Relaxed crystal structures

Mg3CdS4 (P-43m), relaxed in r2SCANh:
{"group": "P-43m", "cell": {"a": 5.706}, "sites": [["Mg", "3c", 0, 0.5, 0.5], ["Cd", "1a", 0, 0, 0], ["S", "4e", 0.2567, 0.2567, 0.2567]]}

CuMg24Cd6GaS32 (P-43m), relaxed in r2SCANh:
{"group": "P-43m", "cell": {"a": 11.348}, "sites": [["Ga", "1a", 0, 0, 0], ["Cu", "1b", 0.5, 0.5, 0.5], ["Cd", "3c", 0, 0.5, 0.5], ["Cd", "3d", 0.5, 0, 0], ["Mg", "12i", 0.25, 0.25, -0.0031], ["Mg", "12i", 0.2554, 0.2554, 0.5015], ["S", "4e", 0.1173, 0.1173, 0.1173], ["S", "4e", 0.6203, 0.6203, 0.6203], ["S", "12i", 0.1294, 0.1294, 0.6271], ["S", "12i", 0.6303, 0.6303, 0.1277]]}

TlCuMg24Cd6S32 (P-43m), relaxed in r2SCANh:
{"group": "P-43m", "cell": {"a": 11.387}, "sites": [["Tl", "1a", 0, 0, 0], ["Cu", "1b", 0.5, 0.5, 0.5], ["Cd", "3c", 0, 0.5, 0.5], ["Cd", "3d", 0.5, 0, 0], ["Mg", "12i", 0.2534, 0.2534, -0.0032], ["Mg", "12i", 0.2557, 0.2557, 0.5019], ["S", "4e", 0.1285, 0.1285, 0.1285], ["S", "4e", 0.6202, 0.6202, 0.6202], ["S", "12i", 0.1295, 0.1295, 0.6269], ["S", "12i", 0.6286, 0.6286, 0.1288]]}

TlMg24Cd7PS31 (R3m), relaxed in r2SCANh:
{"group": "R3m", "cell": {"a": 16.174, "c": 19.811}, "sites": [["Tl", "3a", 0, 0, -0.0004], ["Cd", "3a", 0, 0, 0.5091], ["Cd", "9b", -0.1661, 0.1661, 0.1677], ["Cd", "9b", 0.1677, -0.1677, 0.3327], ["Mg", "9b", 0.0851, -0.0851, 0.1678], ["Mg", "9b", -0.0831, 0.0831, 0.8299], ["Mg", "18c", 0.2508, -0.0025, 0.0013], ["Mg", "9b", -0.0828, 0.0828, 0.3341], ["Mg", "9b", 0.0831, -0.0831, 0.6663], ["Mg", "18c", 0.7519, 0.0004, 0.4999], ["P", "3a", 0, 0, 0.6324], ["S", "3a", 0, 0, 0.1282], ["S", "9b", -0.0855, 0.0855, 0.9573], ["S", "9b", -0.0854, 0.0854, 0.4562], ["S", "9b", -0.1662, 0.1662, 0.2955], ["S", "9b", -0.2509, 0.2509, 0.1258], ["S", "18c", 0.0044, 0.7524, 0.1243], ["S", "9b", 0.1667, -0.1667, 0.4614], ["S", "9b", 0.0812, -0.0812, 0.2904], ["S", "18c", 0.3387, 0.4168, 0.2904]]}

TlCuMg23Cd7S32 (Cm), relaxed in r2SCANh:
{"group": "Cm", "cell": {"a": 16.14, "b": 16.133, "c": 11.393, "beta": 90.01}, "sites": [["Tl", "2a", 0.0051, 0, 0.0056], ["Cu", "2a", 0.2532, 0, 0.0003], ["Cd", "2a", 0.0006, 0, 0.4994], ["Cd", "2a", 0.4952, 0, 0.0026], ["Cd", "2a", 0.4993, 0, 0.4992], ["Cd", "4b", 0.2501, 0.2456, -0.0034], ["Cd", "4b", 0.25, 0.2494, 0.5013], ["Mg", "2a", 0.7472, 0, -0.0022], ["Mg", "4b", -0.0001, 0.2523, 0.0023], ["Mg", "2a", 0.2504, 0, 0.5004], ["Mg", "2a", 0.7494, 0, 0.5002], ["Mg", "4b", 0, 0.2502, 0.5], ["Mg", "4b", 0.1263, 0.1255, 0.2489], ["Mg", "4b", 0.3742, 0.1228, 0.2468], ["Mg", "4b", 0.6244, 0.125, 0.2497], ["Mg", "4b", 0.8748, 0.1275, 0.252], ["Mg", "4b", 0.1298, 0.1239, 0.7516], ["Mg", "4b", 0.3728, 0.1237, 0.7537], ["Mg", "4b", 0.6246, 0.125, 0.7503], ["Mg", "4b", 0.8728, 0.125, 0.7486], ["S", "2a", 0.1352, 0, 0.1239], ["S", "2a", 0.8715, 0, 0.1285], ["S", "4b", 0, 0.1276, 0.8724], ["S", "2a", 0.6276, 0, 0.128], ["S", "2a", 0.367, 0, 0.1256], ["S", "4b", 0.5, 0.1283, 0.8718], ["S", "4b", 0.3778, 0.2501, 0.1279], ["S", "4b", 0.1221, 0.2501, 0.1278], ["S", "4b", 0.2498, 0.3777, 0.8723], ["S", "4b", 0.2502, 0.117, 0.8757], ["S", "2a", 0.1281, 0, 0.6281], ["S", "2a", 0.8719, 0, 0.6277], ["S", "4b", 0.0007, 0.1281, 0.3705], ["S", "2a", 0.628, 0, 0.6282], ["S", "2a", 0.3718, 0, 0.6283], ["S", "4b", 0.4993, 0.1286, 0.3709], ["S", "4b", 0.3787, 0.2495, 0.6297], ["S", "4b", 0.1213, 0.2492, 0.6296], ["S", "4b", 0.2498, 0.3782, 0.372], ["S", "4b", 0.25, 0.1216, 0.3718]]}

Mg24Cd6AuGaS32 (P-43m), relaxed in r2SCANh:
{"group": "P-43m", "cell": {"a": 11.378}, "sites": [["Ga", "1a", 0, 0, 0], ["Au", "1b", 0.5, 0.5, 0.5], ["Cd", "3c", 0, 0.5, 0.5], ["Cd", "3d", 0.5, 0, 0], ["Mg", "12i", 0.2497, 0.2497, -0.0035], ["Mg", "12i", 0.2529, 0.2529, 0.5007], ["S", "4e", 0.1171, 0.1171, 0.1171], ["S", "4e", 0.6287, 0.6287, 0.6287], ["S", "12i", 0.1282, 0.1282, 0.6276], ["S", "12i", 0.6305, 0.6305, 0.1271]]}

TlCuMg17Cd5S24 (P1), relaxed in r2SCANh:
{"group": "P1", "cell": {"a": 9.865, "b": 9.867, "c": 12.742, "alpha": 74.92, "beta": 74.95, "gamma": 70.6}, "sites": [["Tl", "1a", -0.0012, 0.009, 0.0013], ["Cu", "1a", 0.8321, 0.336, 0.1689], ["Cd", "1a", 0.1603, 0.1688, 0.3328], ["Cd", "1a", 0.334, 0.3336, 0.6656], ["Cd", "1a", 0.5026, 0.4947, 0.0059], ["Cd", "1a", 0.6709, 0.6619, 0.3297], ["Cd", "1a", 0.8335, 0.8333, 0.665], ["Mg", "1a", 0.2488, 0.2503, 0.0027], ["Mg", "1a", 0.4224, 0.4147, 0.3301], ["Mg", "1a", 0.5839, 0.5825, 0.6662], ["Mg", "1a", 0.7516, 0.7405, 0.0036], ["Mg", "1a", 0.9129, 0.9243, 0.3343], ["Mg", "1a", 0.0811, 0.0869, 0.6633], ["Mg", "1a", 0.0004, 0.5001, 0.4992], ["Mg", "1a", 0.1663, 0.6625, 0.834], ["Mg", "1a", 0.3375, 0.8333, 0.1672], ["Mg", "1a", 0.5003, 0.0003, 0.4985], ["Mg", "1a", 0.665, 0.169, 0.8309], ["Mg", "1a", 0.9142, 0.4167, 0.8348], ["Mg", "1a", 0.0792, 0.5766, 0.1676], ["Mg", "1a", 0.2501, 0.7509, 0.4991], ["Mg", "1a", 0.4202, 0.9164, 0.8333], ["Mg", "1a", 0.5829, 0.0889, 0.1701], ["Mg", "1a", 0.753, 0.2503, 0.4945], ["S", "1a", 0.9925, 0.2623, 0.0077], ["S", "1a", 0.1692, 0.4235, 0.3334], ["S", "1a", 0.3327, 0.591, 0.6667], ["S", "1a", 0.4999, 0.7565, -0.0002], ["S", "1a", 0.6672, 0.9205, 0.3332], ["S", "1a", 0.8321, 0.0904, 0.6657], ["S", "1a", 0.7437, -0.0018, 0.0002], ["S", "1a", 0.9082, 0.1721, 0.3273], ["S", "1a", 0.0758, 0.334, 0.6682], ["S", "1a", 0.2439, 0.5, 0.0002], ["S", "1a", 0.41, 0.6662, 0.3335], ["S", "1a", 0.5757, 0.8333, 0.6665], ["S", "1a", 0.0854, 0.8278, 0.1707], ["S", "1a", 0.2519, 0.9964, 0.5043], ["S", "1a", 0.4167, 0.1627, 0.8392], ["S", "1a", 0.5953, 0.3281, 0.1715], ["S", "1a", 0.7526, 0.4951, 0.5046], ["S", "1a", 0.9183, 0.6622, 0.8373], ["S", "1a", 0.1701, 0.915, 0.8288], ["S", "1a", 0.3395, 0.081, 0.1628], ["S", "1a", 0.5049, 0.2473, 0.4958], ["S", "1a", 0.6695, 0.4145, 0.8299], ["S", "1a", 0.8386, 0.572, 0.162], ["S", "1a", 0.0046, 0.7487, 0.4938]]}
